Relaxed structures: amorphous Ge30As11Si10Se49

A learned potential made each cell by melting and quenching, and set its density. DFT then relaxed only the atoms.

A cell of the glass (As8Ge24Se39Si8), relaxed in r2SCAN-D3:
79
Lattice="13.0622 0 0 0 13.0622 0 0 0 13.0622" pbc="T T T"
Se 5.97 9.18 0.035
Se 0.609 2.785 0.31
Se 10.302 0.94 0.373
Ge 0.466 9.672 0.429
Si 4.049 10.181 0.554
Se 2.542 8.503 0.759
Se 4.257 2.344 0.99
Ge 3.577 4.716 1.122
Ge 1.018 5.095 1.152
Se 11.897 8.323 1.466
As 0.811 11.796 1.596
Si 6.47 5.384 1.699
Ge 11.624 12.722 1.839
Se 8.102 6.911 1.959
Se 7.487 3.383 2.146
Se 11.208 4.754 2.379
Se 4.122 11.403 2.544
Ge 6.723 11.445 2.744
Se 10.011 11.202 2.778
Se 4.686 5.708 3.04
Ge 8.975 4.972 3.065
Se 12.487 1.399 3.327
Ge 11.71 9.518 3.573
As 0.824 10.732 3.797
Ge 4.166 9.234 3.976
As 6.855 0.271 4.448
Se 6.685 9.527 4.392
Ge 11.787 5.853 4.49
As 0.804 7.004 4.9
Ge 0.622 12.979 4.884
Se 2.958 0.658 5.015
Ge 9.206 12.588 5.011
Ge 10.733 1.614 5.202
As 10.568 7.947 5.155
Se 8.599 5.14 5.434
Ge 2.566 5.266 5.708
Ge 10.91 4.12 6.108
Se 0.85 3.485 6.236
Se 3.253 10.074 6.28
Ge 7.56 2.978 6.508
Se 5.159 3.469 6.574
Si 3.707 12.268 6.593
Se 6.074 12.482 6.637
As 12.507 7.842 6.745
As 12.489 0.672 6.862
Ge 6.136 9.903 6.884
Se 11.918 11.428 7.226
Ge 9.629 12.111 7.463
Se 8.825 9.84 7.838
Si 0.694 4.605 8.216
Se 2.575 5.95 8.197
As 11.731 5.861 8.397
Ge 5.114 4.881 8.571
Ge 10.611 3.42 8.746
Se 2.911 12.907 8.658
Se 8.098 4.047 8.779
Ge 6.968 1.764 9.464
Se 9.686 0.46 9.738
Se 0.778 2.882 9.715
Se 11.908 9.144 9.753
Se 5.81 10.687 9.789
Se 4.482 2.838 10.001
Se 2.147 9.506 10.037
Ge 9.518 9.363 10.111
Si 3.653 11.253 10.117
Se 8.674 7.267 10.55
Ge 11.115 6.591 11.047
Si 0.25 10.241 11.145
Se 12.856 12.479 11.284
Se 10.718 4.079 11.446
Si 13.02 3.933 11.569
Si 10.537 12.629 11.591
Se 7.411 1.852 11.905
Se 0.955 5.963 11.887
Ge 5.438 3.019 12.154
Se 9.367 10.69 12.152
Ge 6.592 11.486 12.216
Se 3.569 12.088 12.288
Se 5.517 5.469 12.601

A cell of the glass (As10Ge24Se40Si8), relaxed in r2SCAN-D3:
82
Lattice="13.2207 0 0 0 13.2207 0 0 0 13.2207" pbc="T T T"
Se 3.419 1.491 0.077
Se 3.821 5.225 0.073
Se 0.859 4.156 0.344
Se 7.284 6.123 0.286
Se 10.399 0.143 0.537
Ge 1.963 6.9 0.559
Se 9.684 9.496 0.794
Se 7.008 2.45 1.21
Si 5.27 6.445 1.241
Se 4.228 8.564 1.258
Se 0.156 9.504 1.284
Si 9.536 11.601 1.694
Se 0.813 13.191 1.733
Se 7.29 11.769 2.033
Si 11.889 0.127 2.246
Ge 10.871 4.017 2.323
Si 6.828 0.72 2.724
Ge 11.588 9.051 2.828
Ge 8.442 3.395 2.885
Ge 12.15 6.272 3.118
Ge 3.848 2.742 3.221
Se 1.615 6.009 3.31
Ge 1.224 1.824 3.391
Se 5.122 5.73 3.429
Se 4.752 0.385 3.502
Se 11.851 2.092 3.537
Se 8.469 7.35 3.532
Se 10.901 11.737 3.593
Ge 7.406 5.317 4.03
Se 8.325 1.457 4.29
Se 0.387 9.063 5.09
Si 1.958 7.339 5.161
Se 1.226 0.181 5.27
Se 11.504 5.665 5.395
Se 3.912 8.631 5.393
Ge 7.576 8.728 5.351
Se 3.705 3.104 5.774
Ge 1.255 3.789 5.847
Se 7.476 4.685 6.294
Ge 11.981 7.798 6.267
Se 10.056 9.283 6.34
Se 10.568 0.685 6.64
Ge 3.474 0.803 6.671
Ge 12.917 0.816 7.037
Se 1.641 6.021 6.968
Ge 7.029 6.89 7.08
As 3.672 8.728 7.847
Se 7.44 10.737 7.873
Se 0.173 11.883 8.009
As 0.412 2.854 8.092
As 4.799 6.565 8.179
Se 12.544 7.933 8.55
Se 6.148 0.93 8.567
Ge 10.634 9.357 8.704
As 2.267 1.48 8.92
Ge 5.325 10.372 8.946
As 10.241 0.551 8.991
Ge 8.007 12.746 9.062
Ge 11.452 11.612 9.332
Ge 7.83 6.832 9.436
As 4.609 12.677 9.65
As 3.262 3.376 10.163
Se 8.578 4.721 10.352
Se 12.166 5.214 10.51
As 5.621 7.001 10.48
Se 9.295 8.493 10.459
Ge 1.449 10.393 10.497
Se 2.245 7.953 11.167
As 5.912 9.651 11.276
Se 8.088 12.472 11.383
Se 13.195 1.623 11.465
Se 12.382 11.237 11.54
Ge 5.123 2.1 11.555
Ge 6.217 4.784 11.622
As 5.717 12.279 11.838
Ge 10.24 6.05 11.858
Si 1.985 2.658 12.05
Si 12.418 3.658 12.098
Si 3.792 9.277 12.234
Se 2.729 11.265 12.463
Ge 11.844 8.969 12.654
Se 10.406 3.535 13.202

A cell of the glass (As8Ge24Se39Si8), relaxed in r2SCAN-D3:
79
Lattice="13.0622 0 0 0 13.0622 0 0 0 13.0622" pbc="T T T"
Se 9.922 10.7 0.018
Se 1.806 10.475 0.082
Ge 6.709 12.025 0.093
As 11.786 7.191 0.2
Ge 11.165 3.294 0.565
Se 8.93 1.951 1.041
Ge 7.268 3.731 1.468
Ge 12.555 9.37 1.486
Se 5.143 0.108 1.633
Ge 8.088 6.153 1.885
Se 7.162 10.337 1.994
Ge 4.97 9.13 2.119
Se 4.159 5.519 2.199
Ge 10.562 6.651 2.205
Se 1.42 8.028 2.428
Se 2.551 2.241 2.718
Se 11.818 2.785 2.901
Ge 5.9 6.944 3.035
Si 5.837 11.814 3.303
Se 10.897 8.618 3.535
Ge 4.271 3.561 3.626
Se 6.604 3.081 3.667
Ge 11.299 4.902 3.717
Se 11.593 11.968 3.654
Ge 1.015 11.814 3.827
Se 4.274 10.371 4.073
Ge 0.12 8.136 4.396
Ge 1.379 2.808 4.869
Se 0.247 5.666 4.905
Se 6.844 12.925 5.012
Se 9.566 5.058 5.295
Se 5.263 6.832 5.338
Se 8.231 9.306 5.638
Se 3.561 3.665 5.829
As 0.726 10.097 5.785
As 11.462 10.974 5.837
Se 1.245 0.356 5.886
Se 10.421 1.507 6.054
Si 6.564 8.163 6.673
Ge 7.175 11.2 6.656
Ge 11.545 5.116 6.889
Ge 12.129 0.007 6.959
Se 11.303 7.598 7.192
Se 7.384 2.732 7.595
As 5.31 9.959 7.733
Si 9.162 1.282 7.913
Se 7.633 6.671 8.119
Se 8.505 12.181 8.427
Se 4.474 0.677 8.491
Si 5.848 2.368 9.232
Se 4.613 4.317 9.273
Se 1.893 11.496 9.253
Se 1.055 2.192 9.413
Si 11.743 7.445 9.357
Ge 12.227 0.328 9.538
Si 6.035 6.099 9.626
Se 10.291 1.913 9.772
Si 2.666 0.506 9.901
As 4.453 7.872 9.878
Se 0.812 8.09 10.042
As 6.316 9.516 10.036
Se 11.463 5.357 10.147
Se 9.995 8.805 10.103
Ge 0.914 5.321 10.31
Ge 10.914 11.118 10.868
Ge 0.55 10.43 11.04
Se 6.466 1.977 11.425
Se 7.398 5.527 11.481
As 5.038 11.048 11.503
Ge 1.001 2.3 11.932
Ge 8.575 0.611 12.008
Se 2.979 0.973 12.099
Se 3.902 7.36 12.174
Ge 9.829 8.352 12.496
Ge 5.528 4.065 12.699
Se 1.149 4.504 12.673
Se 12.265 1.142 12.878
As 7.493 7.53 12.919
Si 3.909 9.538 12.931

A cell of the glass (As8Ge24Se39Si8), relaxed in r2SCAN-D3:
79
Lattice="13.0622 0 0 0 13.0622 0 0 0 13.0622" pbc="T T T"
Se 0.783 10.254 0.129
Ge 11.47 10.053 0.193
As 8.047 11.52 0.5
Ge 0.293 1.205 0.695
Se 7.277 2.325 0.889
Ge 4.968 3.803 0.885
As 10.366 12.092 1.03
Ge 6.963 5.433 1.145
Se 1.094 3.415 1.173
Se 6.362 7.811 1.164
Se 4.191 0.291 1.443
Se 10.198 8.649 1.691
Si 10.436 4.765 2.202
Si 5.883 1.416 2.514
As 0.477 12.721 2.561
Ge 5.342 11.358 2.718
Se 10.934 2.602 2.802
Se 2.724 8.456 2.944
Si 12.952 3.704 3.139
Se 8.406 5.323 3.052
Se 12.161 5.859 3.224
Ge 4.746 7.079 3.308
Se 5.091 3.323 3.404
Ge 2.548 0.838 3.486
Se 7.14 12.937 3.528
Ge 11.316 12.775 3.934
Se 12.011 10.306 4.567
Se 3.761 11.812 4.7
Se 5.704 8.783 4.825
Si 3.539 9.51 4.761
Se 1.041 3.15 4.961
Se 9.378 7.841 5.248
Se 8.622 11.37 6.012
Se 8.743 2.248 6.069
Si 10.212 9.796 6.07
Ge 0.936 5.3 6.316
Se 11.901 0.471 6.387
Ge 10.683 3.866 6.375
Se 6.82 5.242 6.581
Se 2.291 9.104 6.593
Ge 12.85 11.323 6.676
Se 3.363 5.137 6.766
Ge 9.204 6.015 6.89
Se 5.172 1.869 7.035
Ge 2.297 11.522 7.264
Ge 9.621 0.176 7.453
Ge 7.192 2.993 7.921
Si 3.713 3.274 8.027
As 6.293 7.177 8.039
Se 11.427 9.845 7.983
Se 1.881 2.003 8.442
Ge 0.397 3.948 8.445
Se 11.183 3.332 8.738
Se 5.137 10.179 8.837
As 8.644 7.317 8.967
Se 2.841 7.297 9.279
Se 1.446 10.541 9.631
As 8.249 5.137 10.122
Si 3.38 9.334 10.093
Ge 5.915 5.906 10.151
As 4.488 3.903 10.301
Se 11.847 12.366 10.566
Se 0.474 4.746 10.746
Ge 2.68 5.452 10.858
Se 5.716 0.238 10.967
Ge 5.827 10.912 10.993
Se 9.365 1.627 11.191
Se 11.087 8.785 11.287
Se 8.15 10.329 11.388
Si 0.77 11.79 11.468
Se 1.906 0.586 12.033
Ge 5.088 7.44 12.186
As 4.116 9.716 12.297
Ge 7.606 0.57 12.36
Ge 11.186 0.658 12.426
Ge 8.64 5.661 12.418
Ge 9.295 8.045 12.632
Se 10.751 4.846 13.005
Se 3.142 6.298 13.04

A cell of the glass (As10Ge24Se39Si8), relaxed in r2SCAN-D3:
81
Lattice="13.1608 0 0 0 13.1608 0 0 0 13.1608" pbc="T T T"
Se 2.417 6.279 0.112
Se 6.619 10.566 0.294
Se 13.131 12.685 0.266
Se 9.232 2.003 0.505
As 0.691 9.444 0.484
Ge 0.246 7.05 0.641
Se 0.224 3.247 0.653
As 6.847 2.204 0.902
Ge 2.594 3.105 0.866
Ge 4.385 11.81 0.944
Ge 10.569 4.292 0.953
Ge 10.772 12.17 1.05
Ge 11.482 9.728 1.061
As 5.261 5.918 1.599
Se 8.85 5.859 1.601
As 2.993 5.176 2.145
Se 4.021 9.326 2.08
Se 2.831 1.247 2.345
Ge 7.888 11.751 2.319
Ge 0.729 0.137 2.371
Si 1.784 9.557 2.592
Ge 12.759 7.001 3.02
Se 11.023 8.618 3.148
Se 5.614 12.616 3.06
Ge 8.357 4.854 3.661
Si 6.023 5.291 3.74
Se 7.522 9.552 3.709
Se 12.307 1.101 3.808
Se 1.5 11.498 3.822
Se 12.505 4.855 4
Se 9.01 2.684 4.104
Se 1.486 7.913 4.147
Ge 5.025 10.377 4.211
Ge 11.823 11.996 4.665
Se 4.838 3.647 4.819
Se 9.116 12.652 4.91
Se 5.574 7.08 5.113
Se 9.408 6.307 5.414
Si 8.365 10.63 5.609
Si 11.448 5.348 5.954
Ge 6.774 0.305 6.442
Si 4.762 5.349 6.354
Se 10.209 9.608 6.515
Ge 8.847 3.34 6.622
Se 11.245 3.443 7.129
Se 6.697 11.042 7.062
Se 12.227 12.813 7.232
Se 2.757 5.834 7.281
Se 12.272 6.996 7.259
Se 2.602 11.053 7.298
Ge 9.881 7.409 7.796
Se 8.808 0.974 7.867
Se 6.12 4.944 8.15
Si 0.64 11.627 8.404
Ge 10.625 11.257 8.572
Se 5.025 0.573 8.693
Ge 5.185 9.037 9.055
Ge 4.064 5.368 9.25
Si 3.433 12.073 9.151
Se 12.65 9.966 9.353
As 8.062 2.078 9.916
As 2.982 3.271 9.937
Se 1.579 13.045 9.984
Se 0.949 4.557 10.221
Se 7.538 9.079 10.209
Ge 6.561 0.239 10.549
Se 11.956 1.571 10.646
Se 4.043 7.323 10.624
Se 4.264 10.686 10.7
Ge 9.75 1.091 11.417
Se 7.324 5.474 11.419
Ge 7.68 11.242 11.417
Si 12.653 3.522 11.623
As 10.735 4.888 11.651
As 12.065 6.937 11.736
As 10.065 11.849 11.684
Ge 4.136 3.078 12.125
Ge 6.287 7.636 12.06
Se 10.349 8.46 12.465
As 5.337 0.918 12.568
Ge 6.062 4.332 13.052

A cell of the glass (As8Ge24Se39Si8), relaxed in r2SCAN-D3:
79
Lattice="13.0622 0 0 0 13.0622 0 0 0 13.0622" pbc="T T T"
Se 3.759 3.291 0.295
Se 1.059 0.54 0.476
Ge 12.114 2.225 0.505
Si 6.063 3.2 0.479
As 0.233 11.281 1.04
Se 10.961 11.483 0.964
Se 8.987 5.344 1.126
Se 5.351 6.553 1.087
Se 8.084 8.783 2.208
Se 4.239 13.038 2.424
Ge 1.995 0.7 2.791
Se 11.771 2.463 2.816
As 6.754 3.258 2.761
Si 8.075 6.57 2.784
Ge 0.181 4.454 3.126
As 5.92 5.624 3.246
Se 12.684 7.723 3.358
Se 3.03 9.872 3.501
Se 7.524 12.076 3.486
Ge 4.867 1.963 3.654
As 2.529 2.897 3.658
Ge 4.766 8.005 4.036
Se 0.663 12.422 4.181
Ge 7.994 9.88 4.319
Se 9.439 6.253 4.673
Ge 1.488 8.423 4.67
Se 10.33 10.171 4.958
Se 3.031 6.78 5.341
Si 7.502 0.215 5.424
Se 9.003 1.947 5.422
Ge 11.421 7.875 5.526
Ge 2.527 11.449 5.527
Se 12.892 4.159 5.648
Se 5.441 1.116 5.876
Si 1.724 2.941 5.901
As 6.386 8.956 5.907
Ge 11.415 1.134 6.225
Ge 7.843 7.044 6.403
As 0.564 9.945 6.411
Ge 10.435 11.773 6.899
Se 6.9 4.968 7.001
Se 1.442 1.002 7.105
Se 3.419 3.908 7.097
Se 8.003 12.125 7.355
Ge 4.804 11.143 7.716
Ge 8.526 1.922 7.994
Ge 10.145 5.319 8.13
Se 9.265 7.741 8.135
Se 10.885 1.815 8.513
Se 1.334 8.951 8.473
Ge 3.124 2.027 8.55
Ge 3.738 6.801 8.793
Ge 11.036 10.669 9.136
Ge 6.008 5.706 9.196
Se 12.331 6.047 9.301
Se 5.247 9.045 9.307
As 4.826 0.395 9.376
Se 2.979 11.847 9.405
Ge 12.265 8.449 9.537
Se 5.532 3.434 10.019
Se 9.167 4.467 10.346
Se 1.825 2.801 10.367
As 12.722 12.068 10.392
Se 9.214 11.22 10.633
Ge 7.84 6.593 10.766
Si 4.14 10.359 10.819
Si 3.614 4.003 11.168
Se 3.28 6.227 11.21
Ge 11.062 5.676 11.589
Se 12.246 8.551 11.949
Si 0.473 10.411 11.882
Si 10.829 12.287 11.855
Se 5.788 11.225 12.018
Se 2.553 9.445 12.146
Ge 4.61 0.367 12.203
Se 10.362 1.456 12.157
Se 12.912 4.231 12.703
Se 6.835 1.224 12.751
Ge 6.9 5.326 12.771
